Relaxed point defects in Cd3ZnTe4 (I-42m)

Each is one defect in a periodic cell, named by the atoms that it adds and removes. Nearby atoms may have rearranged, and its site needn't be the most stable one. Unless it was free, the lattice is the bulk crystal's, which may come from another functional.

One interstitial Mn atom (Cd18MnTe24Zn6, charge +3, atomic moments summing to 3.9 μB), relaxed in r2SCAN:
49
Lattice="3.2254 -9.6761 -6.4288 3.2254 9.6761 -6.4288 9.6761 -3.2254 6.4288" pbc="T T T"
Cd 6.448 -0.02 -12.841
Cd 6.468 -3.242 -9.669
Cd 9.548 -0.017 -9.643
Cd 6.441 3.224 -9.64
Te 8.018 -4.96 -8.021
Te 4.936 -1.541 -8.013
Te 11.381 -1.537 -7.957
Te 7.982 1.557 -7.957
Te 4.93 4.909 -7.964
Zn 6.358 -6.358 -6.571
Zn 6.451 -0.007 -6.482
Cd 9.577 -3.336 -6.351
Cd 3.341 -3.133 -6.352
Cd 3.262 3.229 -6.424
Cd 9.69 3.207 -6.423
Zn 12.923 0.001 -6.343
Te 8.041 -8.042 -4.852
Te 4.933 -4.949 -4.885
Te 11.422 -4.901 -4.913
Te 7.999 -1.509 -4.926
Te 14.454 -1.543 -4.879
Te 4.939 1.507 -4.922
Te 11.378 1.531 -4.881
Te 7.982 4.903 -4.918
Te 4.929 7.949 -4.913
Mn 9.676 -9.7 -3.298
Cd 6.474 -3.196 -3.279
Cd 3.26 -0.006 -3.272
Cd 6.483 3.178 -3.278
Cd 9.7 -6.323 -3.233
Cd 12.907 -3.2 -3.209
Cd 9.686 -0.012 -3.242
Cd 12.901 3.191 -3.196
Cd 9.674 6.312 -3.214
Te 4.751 -1.721 -1.59
Te 8.172 1.692 -1.572
Te 11.214 -8.145 -1.547
Te 8.101 -4.747 -1.548
Te 11.225 -1.657 -1.536
Te 1.716 1.621 -1.534
Te 11.235 4.737 -1.517
Zn 9.825 -3.361 -0.165
Cd 6.453 -0.012 -0.183
Zn 3.244 -3.234 -0.035
Zn 9.689 3.198 -0.023
Te 11.229 1.693 1.523
Te 11.191 -4.784 1.552
Te 8.098 -1.651 1.58
Cd 9.812 -0.005 3.215

One interstitial Mn atom (Cd18MnTe24Zn6, charge +1, atomic moments summing to 3.7 μB), relaxed in r2SCAN:
49
Lattice="3.2254 -9.6761 -6.4288 3.2254 9.6761 -6.4288 9.6761 -3.2254 6.4288" pbc="T T T"
Cd 6.44 -3.22 -9.587
Cd 9.633 -0.037 -9.59
Cd 6.406 3.191 -9.593
Te 7.946 -4.94 -7.931
Te 4.913 -1.568 -7.924
Te 11.336 -1.561 -7.923
Te 7.958 1.511 -7.938
Te 4.866 4.88 -7.928
Zn 6.431 -6.439 -6.358
Cd 3.234 -3.263 -6.409
Cd 9.6 -3.233 -6.434
Zn 6.445 -0.019 -6.402
Zn 12.869 -0.038 -6.383
Cd 9.633 3.195 -6.4
Zn 6.405 6.411 -6.403
Cd 3.304 -9.596 -6.332
Te 7.939 -1.57 -4.858
Te 4.908 1.499 -4.87
Te 11.333 1.504 -4.867
Te 7.953 4.899 -4.869
Te 4.896 7.948 -4.856
Te 7.951 -8.011 -4.839
Te 4.875 -4.952 -4.832
Te 11.291 -4.924 -4.826
Te 14.395 -1.569 -4.844
Cd 6.414 -3.255 -3.183
Cd 12.918 -3.276 -3.155
Cd 9.679 -0.084 -3.223
Cd 3.214 -0.019 -3.201
Cd 6.366 3.255 -3.223
Cd 9.583 -6.472 -3.104
Te 11.463 5.031 -1.803
Te 8.076 1.642 -1.601
Te 11.178 -8.17 -1.491
Te 8.083 -4.762 -1.474
Te 4.691 -1.747 -1.531
Te 11.184 -1.749 -1.539
Te 1.744 1.693 -1.5
Zn 10.037 3.598 -0.348
Zn 9.66 -3.249 0.022
Cd 12.888 -0.103 -0.021
Cd 6.332 -0.036 -0.033
Mn 8.67 2.181 0.975
Te 11.239 -4.761 1.514
Te 8.145 -1.624 1.501
Te 11.239 1.612 1.597
Cd 9.765 -6.527 3.128
Cd 6.367 -3.107 3.117
Cd 9.663 -0.063 3.327

One interstitial Mn atom (Cd18MnTe24Zn6, charge -1, atomic moments summing to 3.8 μB), loosely relaxed in r2SCAN:
49
Lattice="3.2254 -9.6761 -6.4288 3.2254 9.6761 -6.4288 9.6761 -3.2254 6.4288" pbc="T T T"
Cd 6.496 -3.14 -9.697
Te 7.97 -4.87 -8.039
Te 4.917 -1.511 -8.011
Te 7.903 1.588 -7.963
Te 11.244 -1.353 -7.899
Te 4.886 4.941 -7.935
Zn 6.349 -6.251 -6.47
Cd 3.244 -3.222 -6.446
Cd 9.678 -3.247 -6.434
Zn 6.413 0.008 -6.43
Zn 12.84 0.102 -6.36
Te 7.761 -7.702 -4.914
Te 11.383 -4.94 -4.913
Te 4.866 -4.834 -4.856
Te 7.968 -1.517 -4.913
Te 14.445 -1.473 -4.95
Te 4.875 1.506 -4.878
Te 7.897 4.834 -4.923
Te 4.944 8.071 -4.926
Te 11.308 1.607 -4.824
Cd 6.403 -9.508 -3.262
Cd 9.622 -6.433 -3.275
Cd 12.947 -3.21 -3.309
Cd 3.175 -6.384 -3.217
Cd 6.439 -3.155 -3.2
Cd 3.245 -0.05 -3.173
Cd 9.59 0.026 -3.17
Cd 6.449 3.137 -3.163
Cd 12.882 3.258 -3.165
Te 11.194 -8.157 -1.603
Te 11.274 -1.695 -1.644
Te 8.165 -4.734 -1.548
Te 4.82 -1.643 -1.458
Te 1.731 1.701 -1.515
Te 11.154 4.733 -1.51
Te 8.006 1.566 -1.413
Zn 9.93 -3.386 -0.108
Cd 6.441 -6.428 -0.04
Zn 3.239 -3.183 -0.019
Cd 12.883 -0.017 0.011
Zn 9.617 3.139 -0.037
Cd 6.33 -0.072 0.472
Te 8.603 -1.808 1.431
Te 11.255 1.746 1.524
Te 11.277 -4.845 1.571
Cd 6.47 -3.358 3.061
Mn 6.718 -0.726 3.096
Cd 9.828 0.001 3.188
Cd 9.646 -3.205 6.375

One interstitial Mn atom (Cd18MnTe24Zn6, atomic moments summing to 4.2 μB), loosely relaxed in r2SCAN:
49
Lattice="3.2254 -9.6761 -6.4288 3.2254 9.6761 -6.4288 9.6761 -3.2254 6.4288" pbc="T T T"
Cd 6.442 -3.224 -9.606
Cd 9.634 -0.019 -9.601
Cd 6.428 3.201 -9.608
Te 7.961 -4.929 -7.939
Te 4.906 -1.569 -7.93
Te 11.353 -1.54 -7.947
Te 7.951 1.51 -7.928
Te 4.899 4.899 -7.948
Cd 3.306 -9.602 -6.357
Zn 6.406 -6.428 -6.398
Cd 3.223 -3.263 -6.394
Cd 9.627 -3.209 -6.438
Zn 6.435 -0.028 -6.393
Zn 12.877 -0.017 -6.372
Cd 9.636 3.205 -6.4
Zn 6.441 6.443 -6.424
Te 7.88 -7.991 -4.871
Te 7.943 -1.569 -4.86
Te 14.415 -1.559 -4.853
Te 4.896 1.494 -4.875
Te 11.328 1.509 -4.863
Te 7.941 4.899 -4.876
Te 4.909 7.954 -4.869
Te 4.894 -4.935 -4.84
Te 11.285 -4.874 -4.837
Cd 9.622 -6.53 -3.185
Cd 12.912 -3.256 -3.171
Cd 6.425 -3.248 -3.168
Cd 9.669 -0.065 -3.214
Cd 3.211 -0.02 -3.184
Cd 6.377 3.231 -3.22
Te 11.405 4.969 -1.725
Te 8.108 1.666 -1.607
Te 11.175 -8.167 -1.463
Te 8.108 -4.813 -1.519
Te 4.749 -1.694 -1.506
Te 11.181 -1.743 -1.529
Te 1.694 1.721 -1.544
Zn 9.982 3.535 -0.227
Zn 9.664 -3.3 0.002
Cd 12.904 -0.075 -0.029
Cd 6.416 0.026 0.049
Mn 8.572 2.098 1.086
Te 11.234 -4.772 1.535
Te 8.152 -1.722 1.489
Te 11.277 1.606 1.579
Cd 6.382 -3.152 3.137
Cd 9.734 -6.514 3.151
Cd 9.595 -0.027 3.246

One interstitial Mn atom (Cd18MnTe24Zn6, charge +2, atomic moments summing to 4.5 μB), relaxed in r2SCAN:
49
Lattice="3.2254 -9.6761 -6.4288 3.2254 9.6761 -6.4288 9.6761 -3.2254 6.4288" pbc="T T T"
Cd 9.64 0.009 -9.659
Cd 6.579 -3.141 -9.52
Te 11.35 -1.486 -7.974
Te 7.978 1.535 -7.975
Te 4.933 4.936 -7.979
Te 8.015 -4.949 -7.939
Te 4.896 -1.543 -7.94
Cd 9.686 -3.189 -6.452
Cd 3.224 -9.645 -6.415
Zn 6.436 -6.449 -6.407
Zn 6.466 0.012 -6.449
Cd 3.347 3.224 -6.439
Zn 6.449 6.447 -6.419
Te 7.964 -7.965 -4.866
Te 4.921 -4.915 -4.89
Te 11.334 -4.903 -4.887
Te 7.957 -1.553 -4.912
Te 14.455 -1.486 -4.896
Te 4.917 1.486 -4.878
Te 11.392 1.554 -4.904
Te 8.027 4.919 -4.921
Te 4.909 7.98 -4.908
Cd 9.677 -0.005 -3.355
Cd 13.051 -3.316 -3.347
Cd 6.362 3.318 -3.342
Cd 9.667 -6.452 -3.207
Cd 3.249 -6.434 -3.204
Cd 6.445 -3.232 -3.224
Cd 3.211 -0.013 -3.193
Cd 9.561 6.381 -3.096
Te 8.131 -4.758 -1.558
Te 4.743 -1.721 -1.555
Te 11.219 -1.706 -1.554
Te 11.189 -8.122 -1.527
Te 1.713 1.684 -1.524
Te 8.146 1.687 -1.541
Te 11.243 4.771 -1.539
Zn 9.674 -9.671 0
Cd 6.467 -6.477 -0.038
Cd 12.889 -6.474 0.022
Zn 9.673 -3.328 0.001
Cd 6.301 0.003 -0.005
Mn 9.698 -0.011 -0.003
Zn 9.672 3.329 0.001
Te 8.134 -1.691 1.538
Te 11.218 -4.763 1.553
Te 11.218 1.703 1.55
Cd 9.686 -6.454 3.209
Cd 9.67 0.002 3.341
